Relaxed crystal structures

CaSn(OH)2S2 (P-3m1), relaxed in r2SCAN+rVV10:
{"group": "P-3m1", "cell": {"a": 3.628, "c": 11.072}, "sites": [["Sn", "1a", 0, 0, 0], ["Ca", "1b", 0, 0, 0.5], ["S", "2d", "1/3", "2/3", 0.1339], ["O", "2d", "2/3", "1/3", 0.3999], ["H", "2d", "2/3", "1/3", 0.3132]]}

Ca3SnI2 (P-3m1), relaxed in r2SCAN+rVV10:
{"group": "P-3m1", "cell": {"a": 4.822, "c": 10.905}, "sites": [["Sn", "1a", 0, 0, 0], ["Ca", "2d", "1/3", "2/3", 0.1196], ["I", "2d", "2/3", "1/3", 0.3527], ["Ca", "1b", 0, 0, 0.5]]}

Ca3SnI2 (P3112), relaxed in r2SCAN+rVV10:
{"group": "P3_112", "cell": {"a": 7.983, "c": 11.223}, "sites": [["Sn", "3a", 0.1251, 0.8749, "1/3"], ["I", "3a", 0.4488, 0.5512, "1/3"], ["I", "3a", 0.7718, 0.2282, "1/3"], ["Ca", "3b", 0.0775, 0.9225, "5/6"], ["Ca", "3b", 0.4413, 0.5587, "5/6"], ["Ca", "3b", 0.8008, 0.1992, "5/6"]]}

Ca2HfSnN4 (C2/m), relaxed in r2SCAN+rVV10:
{"group": "C2/m", "cell": {"a": 11.249, "b": 3.274, "c": 5.713, "beta": 99.02}, "sites": [["Hf", "2a", 0, 0, 0], ["Sn", "2d", 0, 0.5, 0.5], ["Ca", "4i", 0.2485, 0, 0.7488], ["N", "4i", 0.1079, 0, 0.3684], ["N", "4i", 0.1093, 0.5, 0.8787]]}

Ca2HfSnN4 (R-3m), relaxed in r2SCAN+rVV10:
{"group": "R-3m", "cell": {"a": 3.285, "c": 33.194}, "sites": [["Hf", "3a", 0, 0, 0], ["Sn", "3b", 0, 0, 0.5], ["Ca", "6c", 0, 0, 0.2495], ["N", "6c", 0, 0, 0.1305], ["N", "6c", 0, 0, 0.369]]}

NaCaSnTaN4 (R3m), relaxed in r2SCAN+rVV10:
{"group": "R3m", "cell": {"a": 3.213, "c": 33.546}, "sites": [["Ta", "3a", 0, 0, 0], ["N", "3a", 0, 0, 0.3621], ["Na", "3a", 0, 0, 0.7536], ["N", "3a", 0, 0, 0.1323], ["Sn", "3a", 0, 0, 0.4978], ["N", "3a", 0, 0, 0.8715], ["Ca", "3a", 0, 0, 0.2454], ["N", "3a", 0, 0, 0.6325]]}

Ca2ZrSnN4 (R-3m), relaxed in r2SCAN+rVV10:
{"group": "R-3m", "cell": {"a": 3.302, "c": 33.228}, "sites": [["Zr", "3a", 0, 0, 0], ["Sn", "3b", 0, 0, 0.5], ["Ca", "6c", 0, 0, 0.2493], ["N", "6c", 0, 0, 0.1306], ["N", "6c", 0, 0, 0.3695]]}

NaLu6Sn2N9 (P-31m), relaxed in r2SCAN+rVV10:
{"group": "P-31m", "cell": {"a": 5.766, "c": 7.997}, "sites": [["Na", "1a", 0, 0, 0], ["Sn", "2c", "1/3", "2/3", 0], ["N", "6k", 0.3541, 0, 0.163], ["Lu", "6k", 0.6709, 0, 0.3284], ["N", "1b", 0, 0, 0.5], ["N", "2d", "1/3", "2/3", 0.5]]}

Ca9Zr5Sn4N18 (C2/m), relaxed in r2SCAN+rVV10:
{"group": "C2/m", "cell": {"a": 11.3, "b": 9.907, "c": 9.422, "beta": 116.36}, "sites": [["Zr", "2a", 0, 0, 0], ["Zr", "8j", 0.1673, 0.1658, 0.3338], ["Sn", "4i", 0.334, 0, 0.6661], ["Sn", "4g", 0, 0.3318, 0], ["Ca", "2c", 0, 0, 0.5], ["Ca", "8j", 0.1676, 0.1671, 0.8332], ["Ca", "4i", 0.3358, 0, 0.1645], ["Ca", "4h", 0, 0.3337, 0.5], ["N", "4i", 0.9835, 0, 0.7531], ["N", "8j", 0.154, 0.1642, 0.0874], ["N", "8j", 0.8206, 0.1691, 0.4224], ["N", "4i", 0.3182, 0, 0.4166], ["N", "4i", 0.6512, 0, 0.0898], ["N", "8j", 0.9862, 0.3325, 0.7536]]}

Ca16Zr6TiSn9N32 (C2/m), relaxed in r2SCAN:
{"group": "C2/m", "cell": {"a": 13.491, "b": 13.207, "c": 9.403, "beta": 91.77}, "sites": [["Ti", "2a", 0, 0, 0], ["Zr", "8j", 0.1246, 0.1234, 0.2469], ["Zr", "4f", 0.25, 0.25, 0.5], ["Sn", "4i", 0.2503, 0, 0.4979], ["Sn", "4g", 0, 0.2476, 0], ["Sn", "8j", 0.3756, 0.1259, 0.7488], ["Sn", "2b", 0, 0.5, 0], ["Ca", "2c", 0, 0, 0.5], ["Ca", "8j", 0.1248, 0.1244, 0.751], ["Ca", "4e", 0.25, 0.25, 0], ["Ca", "4i", 0.2503, 0, -0.004], ["Ca", "4h", 0, 0.2504, 0.5], ["Ca", "8j", 0.3764, 0.1249, 0.2481], ["Ca", "2d", 0, 0.5, 0.5], ["N", "4i", 0.9883, 0, 0.7682], ["N", "4i", 0.2385, 0, 0.2563], ["N", "4i", 0.4893, 0, 0.7618], ["N", "4i", 0.7379, 0, 0.2647], ["N", "8j", 0.1118, 0.1189, 0.0091], ["N", "8j", 0.241, 0.2475, 0.2603], ["N", "8j", 0.3655, 0.3735, 0.5128], ["N", "8j", 0.3648, 0.1256, 0.5093], ["N", "8j", 0.4896, 0.251, 0.7608], ["N", "8j", 0.6139, 0.126, 0.0132]]}

Ca3HfSn2N6 (P-3m1), relaxed in r2SCAN+rVV10:
{"group": "P-3m1", "cell": {"a": 3.29, "c": 16.561}, "sites": [["Hf", "1a", 0, 0, 0], ["N", "2d", "1/3", "2/3", 0.0715], ["Ca", "2d", "2/3", "1/3", 0.1679], ["N", "2c", 0, 0, 0.2614], ["Sn", "2d", "1/3", "2/3", 0.3339], ["N", "2d", "2/3", "1/3", 0.4064], ["Ca", "1b", 0, 0, 0.5]]}
